Relaxed surfaces of Sb2GeTeGa4 (I-4)

Miller indices refer to the conventional cell with roughly a = 6.0 Å, c = 12.0 Å. A slab's termination, or an adsorbate's site, needn't be the most stable one. Unless it was free, the lattice is the bulk crystal's, which may come from another functional.

A (102) slab (20 Ga, 5 Ge, 10 Sb and 5 Te atoms), relaxed in r2SCAN+rVV10 with the first 8 atoms held:
40
Lattice="6.025 0 0 0 17.0198 0 0 0 23.0912" pbc="T T F"
Ga 4.391 14.83 11.395
Ga 4.57 2.295 11.516
Ge 0 4.244 11.519
Ga 4.646 6.248 11.467
Sb 0 8.499 11.519
Sb 0 12.754 11.519
Te 0 17.009 11.519
Ga 4.468 10.624 11.696
Ge 0.338 8.493 6.876
Sb 0.186 12.791 6.994
Sb 0.185 16.944 6.961
Te 0.104 4.278 7.152
Ga 4.974 6.683 7.735
Ga 5.142 10.479 7.654
Ga 4.908 2.011 7.765
Ga 4.796 14.865 7.807
Ga 1.313 8.487 9.189
Ga 1.578 16.844 9.248
Ga 1.499 12.919 9.304
Sb 2.929 2.106 9.426
Sb 2.976 6.41 9.41
Te 3.018 10.629 9.38
Ge 2.982 14.859 9.395
Ga 1.422 4.278 9.528
Ga 1.324 4.149 13.594
Te 2.982 6.373 13.629
Ge 2.947 10.635 13.616
Ga 1.591 12.653 13.643
Sb 2.975 14.898 13.648
Sb 3.016 2.1 13.662
Ga 1.503 8.678 13.709
Ga 1.4 -0.001 13.95
Ga 4.766 10.546 15.18
Ga 5.033 6.351 15.345
Ga 5.003 15.169 15.291
Ga 5.022 1.903 15.369
Te 0.072 12.752 15.883
Sb 0.239 4.175 16.031
Sb 0.21 8.561 16.066
Ge 0.294 17.003 16.184

A (110) slab (12 Ga, 3 Ge, 6 Sb and 3 Te atoms), relaxed in r2SCAN+rVV10 with the first 8 atoms held:
24
Lattice="7.3667 0 0 -2.4391 6.9512 0 0 0 25.1112" pbc="T T F"
Ga 3.62 2.722 11.4
Te 3.683 0 11.527
Sb -1.22 3.476 11.527
Ga -1.346 6.11 11.653
Ga 0.034 2.432 13.603
Ge 0 0 13.657
Sb 2.464 3.476 13.657
Ga 2.644 6.114 13.711
Sb 1.458 6.869 6.931
Te -1.169 3.413 7.122
Ga -0.846 5.966 7.729
Ga 3.804 2.391 7.826
Ga 2.428 5.955 9.275
Sb 7.307 0.041 9.413
Ga 0.135 2.672 9.421
Ge 2.408 3.521 9.403
Ga -1.314 6.198 15.71
Sb 3.663 0.017 15.751
Te 6.146 3.464 15.761
Ga 3.527 2.663 16.013
Ga 0.63 2.34 17.498
Ga 2.774 5.672 17.456
Sb -2.283 6.774 18.113
Ge 2.715 3.365 18.252

A (121) slab (16 Ga, 4 Ge, 8 Sb and 4 Te atoms), relaxed in r2SCAN+rVV10 with the first 13 atoms held:
32
Lattice="7.3667 0 0 0.0247 11.2636 0 0 0 24.3074" pbc="T T F"
Ga 4.894 5.815 10.25
Sb 2.464 4.829 10.594
Ga 3.834 9.583 10.817
Te 1.244 8.852 11.252
Ga 2.284 2.366 11.542
Ge 7.367 1.611 11.909
Ga 1.308 6.379 12.398
Sb 6.147 5.634 12.566
Ga 7.357 10.644 12.879
Sb 4.928 9.658 13.224
Ga 6.273 3.148 13.446
Te 3.683 2.417 13.881
Ga 4.747 7.195 14.171
Sb 1.12 6.862 7.007
Sb 7.164 0.09 7.661
Ga 3.383 7.594 7.871
Ga 1.732 1.832 8.145
Ga 1.201 4.414 8.298
Te 5.939 3.998 8.558
Ga 0.114 8.86 8.69
Ge 5.166 8.102 9.338
Ga 6.189 1.557 9.738
Sb 3.62 0.831 9.842
Ge 2.445 6.407 14.605
Ga 1.919 4.073 15.115
Sb 1.41 10.572 15.148
Ga 3.988 11.2 15.127
Ga 0.965 8.06 15.601
Sb 6.992 3.304 16.067
Ga 6.852 0.667 16.344
Te 5.92 7.915 16.585
Ge 5.092 10.54 17.3

A (111) slab (24 Ga, 6 Ge, 12 Sb and 6 Te atoms), relaxed in r2SCAN+rVV10 with the first 19 atoms held:
48
Lattice="8.5206 0 0 -4.2603 12.7524 0 0 0 25.8343" pbc="T T F"
Sb 2.13 2.121 10.663
Te 6.39 2.121 10.663
Ga 2.256 10.048 11.156
Ga -2.256 10.012 11.258
Sb 0 11.329 11.667
Ge 4.26 11.329 11.667
Ga -0.054 6.295 12.009
Ga 4.314 6.21 12.247
Sb -2.13 7.785 12.671
Te 2.13 7.785 12.671
Ga 2.256 2.96 13.163
Ga 6.264 2.924 13.265
Sb 0 4.241 13.675
Ge 4.26 4.241 13.675
Ga 4.206 11.959 14.016
Ga 0.054 11.875 14.255
Te 2.13 0.697 14.679
Sb 6.39 0.697 14.679
Ga -2.004 8.624 15.171
Ga 4.286 7.671 7.196
Ge 4.321 0.505 7.394
Sb -0.054 0.304 7.482
Ga 1.923 11.717 7.732
Ga -1.948 11.907 7.72
Sb 2.309 9.246 8.59
Te -2.191 9.295 8.602
Ga 0.071 7.979 8.773
Sb 4.209 5.936 9.512
Ga 2.069 4.47 9.6
Ga 6.387 4.542 9.634
Ge -0.011 5.692 9.561
Ga 4.196 0.602 9.879
Ga 0.068 0.504 10.122
Ga 1.965 8.417 15.401
Sb 4.219 9.844 15.596
Ge 0.016 9.869 15.64
Ga 4.174 4.944 16.029
Ga 0.049 5.079 16.233
Te 6.344 6.46 16.759
Sb 2.177 6.412 17.033
Ge -0.064 2.762 17.07
Ga 6.276 1.648 17.208
Ga 2.146 1.633 17.302
Ga -0.143 11.129 17.68
Ga 4.368 11.24 17.769
Sb 4.233 3.099 17.957
Te 2.096 12.14 18.773
Sb -2.111 12.263 19

A (211) slab (16 Ga, 4 Ge, 8 Sb and 4 Te atoms), relaxed in r2SCAN+rVV10 with the first 13 atoms held:
32
Lattice="7.3667 0 0 -0.0247 11.2636 0 0 0 24.4061" pbc="T T F"
Ga 1.131 11.107 10.171
Sb 2.439 6.435 10.426
Ga 0.009 7.38 10.871
Te 1.22 2.412 11.084
Ga 5.996 3.238 11.285
Ge 7.342 9.652 11.741
Ga 5.058 10.448 12.008
Sb 6.122 5.629 12.398
Ga 3.595 6.279 12.8
Sb 4.903 1.606 13.056
Ga 2.473 2.551 13.501
Te 3.659 8.846 13.713
Ga 1.069 9.673 13.914
Sb 1.093 3.343 7.08
Sb 0.376 0.555 7.616
Ga 6.373 4.533 8.108
Te 6.391 7.211 8.247
Ga 5.376 1.025 8.527
Ge 4.696 3.227 9.169
Ga 4.091 7.987 9.194
Ga 2.41 4.01 9.293
Sb 3.746 10.515 9.665
Ge 2.474 4.847 14.461
Ga 0.184 5.683 14.705
Sb 1.067 0.853 14.998
Ga 5.799 1.41 15.607
Sb 0.28 8.054 15.868
Ga 4.188 5.954 15.982
Ga 5.055 8.559 16.107
Te 6.139 4.079 16.44
Ga 3.03 0.167 16.571
Ge 5.123 10.844 17.423

A (305) slab (28 Ga, 7 Ge, 14 Sb and 7 Te atoms), relaxed in r2SCAN+rVV10 with the first 21 atoms held:
56
Lattice="6.025 0 0 -3.0125 23.4934 0 0 0 24.7576" pbc="T T F"
Sb 0 8.85 10.608
Ga 4.468 10.981 10.592
Ga 4.646 6.603 10.76
Ge 0 4.612 10.993
Ga 4.57 2.67 11.167
Te 0 0.375 11.378
Ga 1.379 21.687 11.453
Sb 3.012 19.631 11.764
Sb 3.012 15.393 12.149
Ga 1.455 17.525 12.134
Ga 1.634 13.147 12.302
Ge 3.012 11.156 12.534
Ga 1.557 9.214 12.708
Te 3.012 6.918 12.92
Ga 1.379 4.737 12.994
Sb 3.012 2.681 13.305
Ga 1.455 0.575 13.675
Sb 0 21.937 13.69
Ga -1.379 19.69 13.843
Ge 0 17.699 14.076
Ga -1.455 15.757 14.25
Sb 3.101 19.503 7.241
Sb 5.413 0.636 7.369
Ge 3.34 15.102 7.525
Ga 1.652 21.634 7.96
Ga 2.109 17.193 8.094
Te 3.156 10.88 8.195
Sb 3.343 6.499 8.388
Ga 1.955 13.347 8.538
Sb 3.233 2.1 8.951
Ga 1.985 8.642 8.956
Ga 1.422 0.118 9.128
Ga 1.853 4.517 9.304
Ga -1.572 19.621 9.534
Ge -0.183 21.604 9.499
Ga -1.7 15.193 9.828
Te -0.017 17.366 9.824
Sb -0.038 13.134 10.238
Te -0.009 13.446 14.445
Ga 4.34 11.236 14.609
Sb 0.009 9.201 14.858
Sb 0.009 4.992 15.229
Ga 4.733 2.709 15.437
Ga 4.45 7.12 15.354
Ge 0.149 0.73 15.741
Ga 1.814 17.795 15.654
Ga 1.522 22.425 15.772
Ga 2.062 13.585 16.148
Te 3.022 20.088 16.15
Ga 2.029 9.121 16.575
Sb 3.288 15.847 16.627
Ga 2.423 0.406 16.782
Ga 2.085 5.292 16.836
Sb 3.263 11.457 17.037
Te 3.189 2.955 17.609
Ge 3.32 7.272 17.562

A (114) slab (20 Ga, 5 Ge, 10 Sb and 5 Te atoms), relaxed in r2SCAN+rVV10 with the first 16 atoms held:
40
Lattice="8.5206 0 0 4.2603 10.4268 0 0 0 25.33" pbc="T T F"
Ga 8.466 9.567 10.649
Ge 4.26 6.928 10.823
Sb 8.521 6.928 10.823
Ga 4.314 9.36 10.795
Ga 6.517 2.696 12.121
Sb 6.39 10.401 12.051
Te 10.651 10.401 12.051
Ga 2.004 2.608 12.183
Ga 4.206 6.085 13.105
Sb 4.26 3.447 13.279
Ge 8.521 3.447 13.279
Ga 8.575 5.879 13.251
Te 6.39 6.919 14.507
Sb 10.651 6.919 14.507
Ga 6.517 9.642 14.577
Ga 10.524 9.553 14.639
Sb 9.986 6.768 7.024
Te 7.071 6.866 7.112
Ga 8.566 2.852 7.452
Ga 10.495 9.22 7.715
Ga 6.529 9.331 7.796
Sb 8.477 0.016 8.315
Ge 4.293 0.087 8.33
Ga 4.362 2.405 8.953
Sb 6.627 3.462 9.522
Te 2.057 3.465 9.563
Ga 10.742 6.229 9.597
Ga 6.297 6.095 9.715
Ge 4.264 0.185 15.625
Sb 8.526 0.084 15.702
Ga 8.428 2.863 15.677
Ga 4.361 2.676 15.843
Te 2.123 3.454 17.094
Ga 10.813 6.159 17.082
Ga 6.228 6.056 17.188
Sb 6.424 3.397 17.313
Ga 8.529 8.954 17.333
Ga 4.264 8.595 17.504
Sb 8.537 6.746 18.492
Ge 4.226 6.584 18.68

A (231) slab (28 Ga, 7 Ge, 14 Sb and 7 Te atoms), relaxed in r2SCAN+rVV10 with the first 20 atoms held:
56
Lattice="7.3667 0 0 -2.4144 17.8926 0 0 0 26.3362" pbc="T T F"
Ga 1.395 15.811 11.011
Te -1.195 15.024 11.334
Ga 4.894 5.416 11.552
Sb 2.464 4.39 11.748
Ga -1.131 12.41 12.105
Sb 3.708 11.649 12.162
Ga 2.284 1.815 12.324
Ge 0 1.014 12.576
Ga 3.834 9.06 12.666
Te 1.244 8.273 12.99
Ga 4.918 16.558 13.207
Sb 2.488 15.531 13.403
Sb 6.147 4.897 13.817
Ga 1.308 5.659 13.76
Ga 2.308 12.956 13.979
Ge 0.025 12.156 14.231
Ga 6.273 2.309 14.322
Te 3.683 1.522 14.645
Ga -0.009 9.806 14.863
Sb 4.928 8.78 15.058
Sb -1.419 14.041 6.93
Te 3.579 10.558 7.921
Ga 0.921 14.447 7.871
Sb 7.146 0.296 8.155
Ga -1.515 11.817 8.313
Sb 1.177 6.99 8.455
Ga 1.774 1.877 8.899
Ga 4.975 15.665 8.931
Ga 3.43 8.112 9.179
Ge 2.748 14.568 9.349
Ga 1.253 4.41 9.406
Te 5.978 3.931 9.598
Ga 2.499 12.151 9.868
Sb 0.109 11.012 10.148
Sb 3.638 0.564 10.412
Ga 6.19 1.369 10.442
Ga -0.001 8.307 10.502
Ge 5.011 7.753 10.941
Sb -1.181 16.023 15.46
Ga 1.37 16.787 15.527
Ga 4.816 6.228 15.71
Ge 2.498 5.38 15.933
Ga -1.044 13.435 16.043
Ga 1.947 3.007 16.09
Te 3.728 12.628 16.32
Sb 7.032 2.126 16.917
Ga 4.415 17.363 16.885
Sb 1.422 9.398 17.077
Ga 0.992 6.841 17.158
Ga 4 10.025 17.166
Ga 1.992 14.318 17.678
Ge 2.254 16.755 17.849
Te 5.961 6.566 18.168
Ga -0.46 10.594 18.469
Sb -0.249 13.226 18.583
Ge 5.123 9.073 19.217

A (112) slab (12 Ga, 3 Ge, 6 Sb and 3 Te atoms), relaxed in r2SCAN+rVV10 with the first 8 atoms held:
24
Lattice="7.3667 0 0 0 8.5206 0 0 0 22.2747" pbc="T T F"
Ga 7.333 4.314 10.616
Ga 3.809 2.004 10.818
Ga 7.187 8.466 10.822
Ga 3.747 6.517 10.906
Ge 4.903 0 11.659
Te 1.22 2.13 11.659
Sb 4.903 4.26 11.659
Sb 1.22 6.39 11.659
Ga 2.42 0.036 6.256
Ga 6.147 2.238 7.801
Ga 2.385 4.212 7.836
Ga 6.239 6.389 7.826
Sb 0.199 0.072 8.096
Sb 3.594 1.96 8.08
Ge 7.361 4.288 8.095
Te 3.621 6.516 8.079
Ga 4.737 0.284 14.122
Ga 4.736 4.388 14.319
Ga 1.014 2.397 14.417
Ge 2.251 4.579 14.41
Ga 1.087 6.736 14.471
Te 5.914 6.618 15.24
Sb 2.374 0.319 15.351
Sb 5.94 2.297 15.403

A (132) slab (24 Ga, 6 Ge, 12 Sb and 6 Te atoms), relaxed in r2SCAN+rVV10 with the first 16 atoms held:
48
Lattice="7.3667 0 0 2.4885 16.3057 0 0 0 23.9083" pbc="T T F"
Ga 2.43 5.37 10.821
Ga 8.737 9.18 10.772
Ga 7.211 13.291 10.836
Ga 3.747 1.084 11.034
Sb 1.22 0.376 11.32
Sb 7.367 4.452 11.32
Te 6.147 8.529 11.32
Ge 4.928 12.605 11.32
Ga 4.894 10.56 12.637
Ga 3.834 14.37 12.589
Ga 7.187 2.175 12.652
Ga 6.211 6.274 12.85
Ge 4.903 1.489 13.136
Sb 3.683 5.566 13.136
Sb 2.464 9.642 13.136
Te 8.611 13.718 13.136
Ge 7.049 2.165 7.321
Sb 5.982 6.242 7.404
Sb 4.593 10.287 7.413
Te 3.534 14.435 7.554
Ga 1.505 3.691 7.767
Ga 6.653 11.731 7.82
Ga 6.086 14.163 7.918
Ga 1.155 6.188 7.969
Ga 6.211 4.007 8.85
Ga 0.129 0.324 8.872
Ga 4.837 8.075 8.889
Ga 3.8 12.205 9.135
Te 3.658 3.324 9.536
Ge 2.536 7.45 9.515
Sb 8.634 11.488 9.532
Sb 7.512 15.629 9.544
Ga 4.04 3.29 14.465
Ga 2.34 7.421 14.549
Ga 7.402 15.818 14.539
Ga 8.915 11.49 14.751
Te 1.368 2.697 14.933
Sb 6.307 10.89 14.905
Ge 7.359 6.69 15.032
Sb 4.903 14.758 15.042
Ga 5.877 8.481 15.776
Ga 0.751 0.306 15.861
Ga 6.924 4.435 15.893
Ga 4.389 12.316 16.022
Te 3.469 8.498 16.818
Sb 5.816 0.264 17.004
Sb 5.008 3.053 16.978
Ge 2.52 11.165 17.091

A (001) slab (24 Ga, 6 Ge, 12 Sb and 6 Te atoms), relaxed in r2SCAN+rVV10 with the first 24 atoms held:
48
Lattice="8.5206 0 0 0 8.5206 0 0 0 30.6834" pbc="T T F"
Ga 6.517 0.054 11.524
Ga 6.264 4.206 11.524
Ga 2.256 4.314 11.524
Ga 2.004 8.466 11.524
Te 2.13 2.13 13.15
Sb 6.39 2.13 13.15
Sb 2.13 6.39 13.15
Te 6.39 6.39 13.15
Ga 4.314 2.004 14.776
Ga 8.466 2.256 14.776
Ga 0.054 6.264 14.776
Ga 4.206 6.517 14.776
Sb 0 0 16.155
Ge 4.26 0 16.155
Ge 0 4.26 16.155
Sb 4.26 4.26 16.155
Ga 2.256 0.054 17.534
Ga 2.004 4.206 17.534
Ga 6.517 4.314 17.534
Ga 6.264 8.466 17.534
Sb 2.13 2.13 19.16
Te 6.39 2.13 19.16
Te 2.13 6.39 19.16
Sb 6.39 6.39 19.16
Sb 2.111 2.822 7.074
Sb 6.409 5.699 7.074
Te 6.407 2.816 7.218
Te 2.114 5.705 7.218
Ga 0.084 2.159 8.737
Ga 4.178 2.378 8.735
Ga 4.343 6.142 8.735
Ga 8.436 6.361 8.737
Ge 0 0 10.008
Sb 4.26 0 10.007
Sb 0 4.26 10.304
Ge 4.26 4.26 10.256
Ga 0.105 2.013 20.812
Ga 4.155 2.248 20.808
Ga 4.365 6.273 20.808
Ga 8.416 6.507 20.812
Ge 0 0 22.235
Sb 4.26 0 22.238
Sb 0 4.26 22.242
Ge 4.26 4.26 22.232
Ga 6.519 0.89 23.225
Ga 6.259 3.375 23.231
Ga 2.261 5.145 23.231
Ga 2.001 7.631 23.225

A (211) slab (32 Ga, 8 Ge, 16 Sb and 8 Te atoms), relaxed in r2SCAN+rVV10 with the first 22 atoms held:
64
Lattice="11.2636 0 0 0.0323 14.7334 0 0 0 24.7968" pbc="T T F"
Ga 7.396 7.341 10.871
Ga 7.413 14.708 10.871
Te 2.425 6.142 11.084
Te 2.441 13.509 11.084
Ga 3.241 1.363 11.285
Ga 3.258 8.73 11.285
Ge 9.652 0.004 11.741
Ge 9.668 7.37 11.741
Ga 10.453 2.285 12.008
Ga 10.469 9.652 12.008
Sb 5.632 1.232 12.398
Sb 5.648 8.599 12.398
Ga 6.287 3.758 12.8
Ga 6.303 11.124 12.8
Sb 1.611 2.46 13.056
Sb 1.628 9.827 13.056
Ga 2.562 4.888 13.501
Ga 2.578 12.255 13.501
Te 8.855 3.689 13.713
Te 8.871 11.055 13.713
Ga 9.687 6.277 13.914
Ga 9.703 13.643 13.914
Sb 3.404 13.718 7.127
Sb 0.282 6.937 7.481
Sb 0.631 14.504 7.572
Ga 4.555 1.088 8.151
Te 7.235 1.019 8.296
Te 7.212 8.317 8.33
Ga 4.497 7.768 8.446
Ga 1.078 2.128 8.547
Ga 0.876 9.184 8.469
Ge 3.165 9.762 9.018
Ge 3.298 2.882 9.107
Ga 4.082 5.277 9.163
Ga 3.923 12.13 9.215
Ga 8.044 3.294 9.295
Ga 7.999 10.639 9.274
Sb 10.568 3.693 9.724
Sb 10.559 11.009 9.662
Ga 11.006 6.404 9.937
Ga 11.173 13.666 10.047
Sb 6.396 4.939 10.44
Sb 6.334 12.312 10.376
Ge 4.898 5.209 14.249
Ge 4.818 12.334 14.321
Ga 5.859 14.499 14.645
Ga 5.883 7.445 14.805
Sb 0.869 6.256 14.984
Sb 0.876 13.605 14.99
Ga 9.828 1.582 15.491
Ga 1.577 1.435 15.567
Ga 1.59 8.86 15.559
Ga 4.758 3.368 15.733
Sb 8.222 7.234 15.966
Sb 8.122 14.163 16.012
Ga 9.045 9.784 16.157
Ga 5.41 10.933 16.174
Te 4.18 1.033 16.485
Ga 0.454 4.194 16.504
Te 4.148 8.626 16.525
Ga 0.444 11.579 16.591
Ge 11.267 9.448 17.439
Ge 0.156 2.13 17.523
Sb 7.514 11.587 17.508
